Relaxed surfaces of BaNd5Te8 (I-4)

Miller indices refer to the conventional cell with roughly a = 9.7 Å, c = 9.7 Å. A slab's termination, or an adsorbate's site, needn't be the most stable one. Unless it was free, the lattice is the bulk crystal's, which may come from another functional.

A (001) slab (3 Ba, 15 Nd and 24 Te atoms), relaxed in r2SCAN+rVV10 with the first 17 atoms held:
42
Lattice="9.6455 0 0 0 9.6455 0 0 0 30.1901" pbc="T T F"
Te 4.054 1.604 12.697
Te 5.591 8.041 12.697
Ba 4.823 4.823 13.195
Te 8.041 4.054 13.694
Te 1.604 5.591 13.694
Nd 1.22 2.44 14.41
Nd 8.426 7.206 14.41
Te 7.912 0.694 15.025
Te 1.734 8.951 15.025
Nd 4.823 0 15.594
Te 4.128 3.089 16.162
Te 5.517 6.556 16.162
Nd 7.262 3.603 16.777
Nd 2.383 6.043 16.777
Te 0.769 3.218 17.493
Te 8.877 6.427 17.493
Ba 0 0 17.992
Te 1.216 3.391 8.007
Ba 0.073 0.305 8.31
Te 6.465 0.568 8.926
Te 3.155 9.015 8.961
Nd 3.801 2.441 9.624
Nd 5.742 7.256 9.796
Te 6.644 4.145 10.081
Te 3.131 5.603 10.28
Nd 0.153 4.62 10.745
Te 8.923 7.694 11.099
Te 0.666 1.596 11.452
Nd 7.188 1.251 11.902
Nd 2.347 8.352 11.904
Te 6.433 0.722 18.334
Te 3.207 8.92 18.337
Nd 3.824 2.329 19.447
Nd 5.805 7.317 19.457
Te 6.556 4.076 20.032
Te 3.075 5.57 20.031
Nd 9.64 4.819 20.073
Nd 7.509 1.156 21.126
Te 0.98 1.883 21.146
Te 8.662 7.764 21.138
Nd 2.133 8.487 21.133
Te 4.818 0.005 21.892

A (112) slab (3 Ba, 15 Nd and 24 Te atoms), relaxed in r2SCAN+rVV10 with the first 17 atoms held:
42
Lattice="8.3382 0 0 0 13.6408 0 0 0 27.3805" pbc="T T F"
Te 2.926 11.908 11.633
Te 4.389 2.819 11.824
Te 0.292 0.735 11.858
Te 5.97 8.537 12.339
Te 1.959 8.553 12.313
Nd 4.101 5.958 12.901
Nd 8.285 11.053 12.853
Nd 2.755 0.863 13.848
Nd 6.874 2.588 13.846
Te 1.644 4.001 13.754
Te 5.821 12.906 13.834
Ba 8.278 6.82 14.343
Nd 4.109 10.231 14.343
Te 1.594 11.924 15.417
Te 5.685 5.088 15.557
Te 7.148 9.64 15.747
Te 3.051 7.555 15.782
Te 6.153 7.067 7.993
Te 2.044 10.063 7.997
Te 3.193 1.702 8.361
Te 7.623 2.069 8.373
Nd 5.424 4.158 9.05
Nd 1.287 12.933 9.113
Nd 0.124 8.041 9.747
Te 2.829 6.016 9.777
Nd 4.252 8.934 9.766
Te 7.139 10.918 9.777
Ba 5.531 0.089 10.278
Nd 1.386 3.321 10.452
Te 7.167 5.099 11.485
Te 4.676 1.66 16.54
Te 0.398 1.78 16.596
Nd 2.741 4.422 16.753
Nd 6.896 12.631 16.811
Nd 1.3 9.492 17.611
Nd 5.559 7.589 17.663
Te 4.319 10.623 17.921
Nd 6.688 3.781 18.02
Te 0.21 6.332 18.076
Ba 2.541 13.471 18.462
Te 4.31 5.229 19.363
Te 8.284 11.588 19.41

A (211) slab (6 Ba, 30 Nd and 48 Te atoms), relaxed in r2SCAN+rVV10 with the first 36 atoms held:
84
Lattice="13.604 0 0 0.0736 16.6763 0 0 0 27.6392" pbc="T T F"
Te 9.46 2.415 11.631
Te 9.497 10.754 11.631
Te 4.945 1.034 11.834
Te 2.707 6.637 11.78
Te 4.982 9.372 11.834
Te 2.744 14.975 11.78
Te 7.069 5.321 11.871
Te 7.106 13.659 11.871
Te 12.815 7.83 12.534
Te 12.852 16.168 12.534
Te 12.781 3.503 12.561
Te 12.818 11.841 12.561
Nd 1.765 1.342 12.995
Nd 10.287 5.478 13.006
Nd 1.802 9.68 12.995
Nd 10.323 13.816 13.006
Te 3.554 3.849 13.921
Te 8.512 7.949 13.893
Te 3.591 12.187 13.921
Te 8.549 16.287 13.893
Ba 6.876 2.729 13.978
Nd 5.214 6.914 13.955
Ba 6.912 11.067 13.978
Nd 5.251 15.252 13.955
Nd 11.132 1.355 14.5
Nd 0.907 5.508 14.453
Nd 11.168 9.693 14.5
Nd 0.944 13.846 14.453
Te 2.695 7.964 15.565
Te 2.732 16.302 15.565
Te 9.509 3.848 15.714
Te 9.546 12.186 15.714
Te 0.267 2.532 15.805
Te 11.784 6.583 15.768
Te 0.304 10.87 15.805
Te 11.821 14.921 15.768
Te 11.086 11.518 7.885
Te 11.224 3.358 7.988
Te 0.771 16.318 7.961
Te 5.885 6.172 8.512
Te 6.213 2.102 8.568
Te 6.222 10.44 8.559
Te 5.799 14.556 8.582
Nd 3.518 0.021 9.177
Nd 8.508 4.213 9.209
Nd 3.91 8.383 9.241
Nd 8.469 12.548 9.188
Ba 13.424 13.629 9.585
Ba 13.398 5.432 9.808
Te 10.317 6.893 9.835
Te 1.671 10.575 9.792
Nd 12.363 1.28 9.886
Te 10.311 15.131 9.904
Te 1.793 2.619 9.976
Nd 11.992 9.755 10.149
Nd 7.635 16.568 10.528
Nd 4.487 4.026 10.591
Nd 7.605 8.174 10.585
Nd 4.415 12.315 10.604
Te 5.936 0.81 16.383
Te 5.967 13.332 16.769
Nd 3.284 2.728 16.897
Te 5.968 4.921 16.877
Nd 8.729 6.826 16.931
Te 6.2 9.061 16.877
Nd 3.397 11.042 16.951
Nd 8.619 15.372 17.179
Nd 11.862 4.089 17.742
Nd 11.962 12.415 17.688
Te 10.59 1.144 17.918
Te 10.476 9.43 18.014
Te 1.699 13.513 18.019
Te 1.487 5.168 18.104
Nd 4.022 7.061 18.125
Ba 0.079 8.269 18.143
Ba 0.21 16.537 18.123
Nd 8.065 11.388 18.216
Nd 7.878 2.612 18.304
Nd 4.457 15.705 18.346
Te 9.495 5.118 19.48
Te 9.791 13.558 19.549
Te 2.808 1.321 19.581
Te 2.917 9.484 19.6
Te 7.135 16.588 19.747

A (121) slab (3 Ba, 15 Nd and 24 Te atoms), relaxed in r2SCAN+rVV10 with the first 18 atoms held:
42
Lattice="8.3382 0 0 0.0601 13.6039 0 0 0 27.4789" pbc="T T F"
Te 2.408 0.926 11.553
Te 6.635 7.743 11.711
Te 5.217 3.372 11.834
Te 1.105 5.234 11.89
Te 3.559 11.029 12.429
Te 7.887 11.058 12.429
Ba 5.519 0.049 12.91
Nd 1.404 8.531 12.888
Te 3.89 6.665 13.701
Te 8.112 1.968 13.8
Nd 2.753 3.453 13.929
Nd 6.928 5.154 13.894
Nd 5.523 9.397 14.379
Nd 1.418 12.838 14.379
Te 7.987 7.74 15.487
Te 3.815 0.953 15.645
Te 2.457 10.186 15.768
Te 6.684 12.048 15.824
Te 7.778 10.063 7.939
Te 3.649 12.49 8.026
Te 2.16 3.946 8.516
Te 6.181 4.307 8.457
Ba 0.067 6.833 8.742
Nd 4.275 1.763 9.123
Te 6.944 0.031 9.691
Te 2.805 8.632 9.797
Nd 5.534 10.651 9.833
Nd 1.357 11.648 9.846
Nd 4.049 5.844 10.438
Nd 8.219 2.741 10.46
Te 5.101 4.274 16.682
Nd 6.935 1.577 16.846
Te 0.747 4.139 16.827
Ba 2.823 6.938 17.007
Nd 8.348 10.213 17.749
Nd 4.129 12.099 17.674
Nd 7.09 6.432 18.067
Te 5.365 9.064 18.052
Te 1.143 13.304 18.071
Nd 2.961 2.264 18.177
Te 5.33 0.758 19.441
Te 0.881 7.921 19.636

A (100) slab (3 Ba, 15 Nd and 24 Te atoms), relaxed in r2SCAN+rVV10 with the first 17 atoms held:
42
Lattice="9.5934 0 0 0 9.6455 0 0 0 30.1387" pbc="T T F"
Nd 1.215 2.383 12.209
Te 0.498 8.877 12.593
Te 1.83 5.517 12.723
Nd 8.379 6.043 13.429
Nd 3.582 8.426 13.372
Te 6.627 8.951 14.078
Te 5.295 5.591 14.207
Nd 6.011 2.44 14.592
Te 9.095 3.218 15.043
Te 2.967 1.734 15.117
Ba 0 0 15.812
Nd 2.398 4.823 15.812
Te 2.967 7.912 16.506
Te 9.095 6.427 16.58
Nd 6.011 7.206 17.032
Te 5.295 4.054 17.416
Te 6.627 0.694 17.545
Te 5.894 2.11 8.129
Te 0.09 0.385 8.916
Nd 3.145 1.172 9.013
Nd 8.527 3.347 8.973
Te 1.905 4.128 9.149
Te 4.158 8.021 10.026
Nd 1.152 7.215 10.073
Te 7.76 6.417 10.16
Nd 6.878 0.002 10.586
Ba 4.871 4.749 10.716
Te 7.714 2.909 11.827
Te 4.245 1.603 11.854
Nd 3.631 1.258 18.327
Nd 8.414 3.672 18.275
Te 0.511 0.79 18.84
Te 1.872 4.253 19.121
Nd 1.144 7.378 19.338
Te 7.715 6.549 19.821
Te 4.284 8.013 19.838
Nd 7.048 9.601 20.58
Ba 4.993 4.839 20.801
Te 7.885 2.947 21.368
Te 4.229 1.634 21.48
Nd 1.134 1.801 21.585
Te 0.207 8.653 22.203

A (123) slab (4 Ba, 20 Nd and 32 Te atoms), relaxed in r2SCAN+rVV10 with the first 27 atoms held:
56
Lattice="8.3382 0 0 2.7594 20.8339 0 0 0 27.4634" pbc="T T F"
Te 4.403 13.472 11.716
Ba 2.699 16.352 11.763
Te 1.594 0.733 11.857
Te 4.719 4.275 12.012
Te 8.73 4.264 12.04
Nd 2.706 6.832 12.072
Nd 9.633 12.102 12.072
Nd 5.515 10.408 12.399
Te 9.907 19.386 12.611
Te 8.58 8.836 12.686
Te 5.81 17.345 13.038
Nd 6.86 1.837 13.079
Te 8.445 14.88 13.282
Nd 6.868 6.305 13.69
Te 4.403 0.076 14.285
Ba 2.699 2.956 14.332
Te 4.353 8.17 14.426
Te 3.151 11.702 14.609
Te 7.478 11.712 14.581
Nd 5.466 14.269 14.641
Nd 4.054 19.539 14.641
Nd 8.274 17.845 14.968
Te 1.569 5.989 15.18
Te 3.002 16.273 15.255
Te 5.81 3.948 15.607
Nd 1.281 9.274 15.647
Te 8.445 1.483 15.85
Te 0.421 2.007 8.073
Te 1.616 5.936 9.042
Ba 8.459 8.986 9.233
Te 4.772 17.952 9.41
Te 8.744 17.587 9.452
Nd 6.995 4.295 9.639
Nd 10.893 20.163 9.659
Te 5.487 1.362 9.94
Nd 2.59 3.062 9.945
Te 7.454 12.281 9.952
Te 3.067 9.899 10.572
Nd 6.742 15.468 10.587
Te 5.815 7.358 10.675
Nd 6.941 19.637 11.166
Nd 9.636 13.82 16.063
Nd 4.089 6.278 17.026
Te 7.297 15.611 17.035
Te 7.061 7.448 17.114
Ba 5.226 10.529 17.129
Nd 5.546 1.008 17.189
Te 10.323 19.098 17.4
Nd 8.308 4.385 17.452
Te 6.137 19.43 17.549
Nd 4.467 16.785 17.787
Te 3.904 13.697 17.897
Te 2.946 3.2 18.064
Te 2.692 8.664 18.352
Nd 1.132 0.592 18.491
Te 7.122 2.381 19.544

A (121) slab (3 Ba, 15 Nd and 24 Te atoms), relaxed in r2SCAN+rVV10 with the first 17 atoms held:
42
Lattice="8.3382 0 0 0.0601 13.6039 0 0 0 27.5466" pbc="T T F"
Te 3.875 7.718 11.655
Te 2.457 3.347 11.778
Te 6.684 5.21 11.834
Te 0.8 11.004 12.373
Te 5.127 11.034 12.373
Nd 6.983 8.506 12.832
Ba 2.759 0.025 12.854
Te 1.13 6.64 13.645
Te 5.352 1.944 13.744
Nd 4.169 5.129 13.838
Nd 8.331 3.428 13.873
Nd 2.764 9.373 14.323
Nd 6.997 12.814 14.323
Te 5.227 7.715 15.431
Te 1.056 0.929 15.589
Te 8.036 10.162 15.712
Te 3.925 12.024 15.768
Te 0.93 12.395 7.995
Te 3.391 4.258 8.386
Te 7.749 3.872 8.49
Ba 5.684 6.593 8.809
Nd 1.569 1.706 9.097
Te 4.311 13.469 9.524
Te 8.246 8.67 9.671
Nd 2.721 10.643 9.997
Nd 7.08 11.849 10.051
Nd 5.422 2.634 10.444
Nd 1.282 5.853 10.393
Te 7.975 0.917 11.525
Te 6.466 4.288 16.201
Te 2.327 4.286 16.642
Ba 0.192 7.001 16.96
Nd 4.209 1.674 17.073
Nd 1.411 12.037 17.62
Nd 5.568 10.108 17.679
Te 6.717 13.186 17.874
Te 2.68 9.009 18.003
Nd 8.171 2.328 18.17
Nd 4.665 5.946 18.162
Te 2.252 0.775 19.4
Te 5.496 3.269 19.576
Te 6.546 7.906 19.559

A (110) slab (4 Ba, 20 Nd and 32 Te atoms), relaxed in r2SCAN+rVV10 with the first 22 atoms held:
56
Lattice="8.3382 0 0 -2.6993 15.6941 0 0 0 29.4408" pbc="T T F"
Nd 6.934 0.497 12.133
Nd 1.415 8.344 12.133
Te 3.271 5.927 13.003
Te -0.74 5.953 12.988
Te -2.248 13.775 13.003
Te 2.079 13.8 12.988
Nd 2.815 0.495 13.858
Nd 5.635 8.342 13.858
Te 0.352 2.485 13.985
Te 3.171 10.332 13.985
Ba 5.579 3.924 14.72
Ba 0.06 11.771 14.72
Te 5.881 0.509 15.455
Te 0.362 8.356 15.455
Nd 1.402 5.365 15.583
Nd 4.221 13.212 15.583
Te 4.473 6.773 16.437
Te -1.045 14.62 16.437
Te 2.986 2.709 16.453
Te 5.805 10.556 16.453
Nd 0.007 1.49 17.308
Nd 2.826 9.337 17.308
Ba 5.505 15.515 7.969
Te 3.199 4.44 8.616
Te 6.073 12.249 8.553
Nd 4.226 1.644 9.235
Nd -1.204 9.385 9.226
Te 7.149 2.744 9.503
Te 0.047 6.635 9.515
Te 2.787 14.484 9.468
Te 1.644 10.61 9.621
Te 1.66 0.553 10.645
Nd 5.507 5.375 10.568
Te 4.479 8.421 10.603
Nd -0.003 13.132 10.633
Nd 1.272 4.024 11.128
Nd 4.109 11.801 11.168
Te 4.426 2.531 12.082
Te -1.123 10.385 12.072
Te 7.282 4.534 17.353
Te 1.761 12.428 17.377
Nd 4.141 0.137 18.276
Nd 6.961 7.999 18.298
Nd 4.303 4.525 18.842
Te 1.761 6.515 18.81
Nd -1.259 12.25 18.84
Te 4.528 14.282 18.852
Te 0.597 9.869 19.835
Te 6.176 2.062 19.919
Te 4.885 10.027 19.915
Te 2.124 2.3 19.987
Nd -0.107 4.489 20.189
Nd 2.686 12.089 20.226
Te 5.899 6.341 20.818
Te 0.394 14.118 20.894
Ba 0.225 0.097 21.474

A (211) slab (3 Ba, 15 Nd and 24 Te atoms), relaxed in r2SCAN+rVV10 with the first 18 atoms held:
42
Lattice="8.3382 0 0 -0.0601 13.6039 0 0 0 27.5659" pbc="T T F"
Te 0.302 9.425 11.594
Te 4.449 2.653 11.743
Te 1.704 4.916 11.797
Te 5.745 7.021 11.834
Te 7.538 12.741 12.524
Te 3.211 12.755 12.498
Nd 1.41 1.734 12.958
Nd 5.575 10.238 12.969
Te 7.233 3.513 13.885
Nd 4.161 5.159 13.918
Ba 0 6.839 13.942
Te 3.111 8.452 13.856
Nd 5.586 0.858 14.417
Nd 1.355 11.101 14.463
Te 3.122 2.635 15.528
Te 7.208 9.467 15.677
Te 4.463 11.73 15.732
Te 0.227 0.231 15.768
Te 3.006 0.563 7.921
Te 4.812 5.671 8.524
Te 0.684 6.074 8.493
Nd 2.667 3.44 9.155
Nd 6.78 8.056 9.245
Te 4.431 10.209 9.762
Te 0.093 1.712 9.912
Ba 5.503 13.523 9.865
Nd 1.436 12.442 10.104
Nd 2.872 7.536 10.475
Nd 7.061 4.359 10.637
Te 5.849 6.119 16.316
Nd 3.997 8.759 16.879
Te 1.937 6.15 16.958
Nd 0.059 3.427 17.276
Nd 6.974 11.834 17.692
Te 5.944 1.381 17.921
Te 1.448 10.353 18.08
Ba 2.792 13.556 18.104
Nd 4.285 4.082 18.233
Nd 7.746 7.654 18.289
Te 5.606 9.652 19.432
Te 1.909 2.744 19.623
Te 6.916 5.007 19.694

A (112) slab (3 Ba, 15 Nd and 24 Te atoms), relaxed in r2SCAN+rVV10 with the first 17 atoms held:
42
Lattice="8.3382 0 0 0 13.6408 0 0 0 27.6053" pbc="T T F"
Te 2.926 11.908 11.633
Te 4.389 2.819 11.824
Te 0.292 0.735 11.858
Te 5.97 8.537 12.339
Te 1.959 8.553 12.313
Nd 4.101 5.958 12.901
Nd 8.285 11.053 12.853
Nd 2.755 0.863 13.848
Nd 6.874 2.588 13.846
Te 1.644 4.001 13.754
Te 5.821 12.906 13.834
Ba 8.278 6.82 14.343
Nd 4.109 10.231 14.343
Te 1.594 11.924 15.417
Te 5.685 5.088 15.557
Te 7.148 9.64 15.747
Te 3.051 7.555 15.782
Te 1.976 10.024 7.953
Te 3.198 1.599 8.346
Te 7.667 1.972 8.338
Nd 5.3 3.826 9.055
Nd 1.213 12.892 9.127
Te 7.007 10.834 9.646
Te 3.091 6.108 9.665
Nd 0.184 8.101 9.913
Nd 4.081 9.312 10.035
Ba 5.568 0.032 10.334
Nd 1.43 3.367 10.418
Te 7.222 5.256 11.111
Te 4.528 1.784 16.225
Te 0.425 1.803 16.512
Nd 2.651 4.489 16.75
Nd 6.852 12.728 17.135
Nd 1.31 9.485 17.594
Nd 5.57 7.561 17.67
Te 4.323 10.581 17.853
Te 0.131 6.245 18.041
Nd 6.477 3.4 18.148
Ba 2.747 13.568 18.592
Te 4.238 5.268 19.317
Te 0.167 11.482 19.485
Te 5.932 0.82 19.639

A (341) slab (6 Ba, 30 Nd and 48 Te atoms), relaxed in r2SCAN+rVV10 with the first 35 atoms held:
84
Lattice="8.3382 0 0 -2.6392 28.299 0 0 0 29.4079" pbc="T T F"
Te 6.695 13.176 12.208
Nd 1.418 4.261 12.405
Te -0.166 7.048 12.609
Te 2.457 1.327 13.002
Nd 2.813 8.437 13.145
Ba 0.12 26.135 13.112
Nd 0.064 21.639 13.34
Te 6.684 3.1 13.574
Nd 6.989 10.081 13.585
Nd 1.464 13.605 13.557
Te 3.95 11.587 13.82
Te 3.62 16.132 13.811
Te -0.391 16.16 13.82
Te 2.528 19.739 13.943
Te 3.875 5.56 14.099
Nd 4.297 24.944 14.296
Te 2.713 27.731 14.5
Te 5.337 22.01 14.893
Nd -0.007 0.822 15.037
Ba 5.639 18.519 15.003
Nd 5.583 14.023 15.231
Nd 6.983 5.989 15.448
Nd 4.169 2.466 15.476
Te 1.226 23.783 15.465
Te 1.13 3.971 15.711
Te 0.8 8.516 15.702
Te 5.127 8.545 15.711
Te -0.292 12.123 15.834
Te -1.584 26.243 15.99
Nd 1.478 17.328 16.188
Te -0.106 20.115 16.392
Te 2.517 14.394 16.785
Ba 2.819 10.903 16.894
Nd 2.873 21.505 16.928
Nd 2.764 6.407 17.122
Te -1.831 26.366 8.16
Te 5.416 22.382 8.686
Te -0.417 16.65 9.135
Nd -1.545 19.616 9.06
Ba 0.1 13.293 9.376
Nd -0.11 24.039 9.575
Te 3.959 18.423 9.745
Te 1.588 26.914 9.886
Nd 1.543 0.555 9.993
Te 7.78 2.82 10.015
Te 3.428 3.183 10.009
Nd 4.358 25.201 9.991
Te 1.072 20.978 10.055
Te 2.868 14.623 10.562
Nd 4.129 11.808 10.881
Ba 5.683 5.422 10.977
Te 5.11 8.889 11.019
Nd 5.667 16.231 11.338
Nd 5.432 1.065 11.493
Te 1.168 10.775 11.525
Nd 4.136 21.207 11.489
Nd 1.545 17.587 11.578
Te -1.967 23.734 12.02
Te 2.321 23.752 11.954
Te -1.576 19.268 12.062
Te 5.333 27.388 12.108
Te 6.789 16.214 17.31
Nd 1.439 26.593 17.303
Nd -1.271 23.018 17.62
Te 2.2 0.953 17.734
Te 5.111 4.543 17.725
Te 3.908 18.56 17.69
Te 6.287 0.722 17.812
Te 3.969 24.629 17.773
Nd 7.317 9.777 17.933
Te 5.455 12.602 18.51
Nd 0.045 13.809 18.624
Te 0.026 6.749 18.725
Nd -2.498 26.975 18.704
Ba -0.189 3.378 18.781
Nd 4.267 15.645 19.082
Nd -1.237 18.921 19.177
Te 5.153 21.452 19.54
Te -0.158 25.236 19.632
Te 0.907 21.346 19.667
Te 0.983 11.139 19.79
Te 1.271 16.757 19.777
Nd 3.07 19.325 20.485
Te 5.394 17.421 21.373

A (110) slab (2 Ba, 10 Nd and 16 Te atoms), relaxed in r2SCAN+rVV10 with the first 11 atoms held:
28
Lattice="8.3382 0 0 -2.8195 7.8471 0 0 0 28.7058" pbc="T T F"
Te 4.463 3.335 11.901
Nd 5.526 6.357 12.133
Te 1.654 1.074 13.003
Te 0.166 5.138 12.988
Nd 6.92 2.482 13.858
Te 3.062 7.338 13.985
Ba 2.759 3.924 14.72
Te 5.87 5.363 15.455
Nd -0.004 7.352 15.583
Te 0.452 1.92 16.437
Te 4.779 1.894 16.453
Ba -2.631 7.812 7.946
Te 3.1 1.551 8.471
Nd 5.413 3.493 9.088
Te 3.334 5.844 9.416
Te -0.697 5.614 9.465
Te 7.261 1.414 10.625
Nd 1.5 3.427 10.568
Nd 1.352 7.717 11.144
Te 1.641 5.349 17.372
Nd 4.154 7.377 17.508
Nd 6.813 3.886 18.333
Te -1.141 7.258 18.837
Nd 2.706 2.475 18.873
Te 4.341 5.046 19.883
Te 5.564 1.188 19.958
Nd 1.472 6.237 20.274
Te 0.411 3.407 20.782
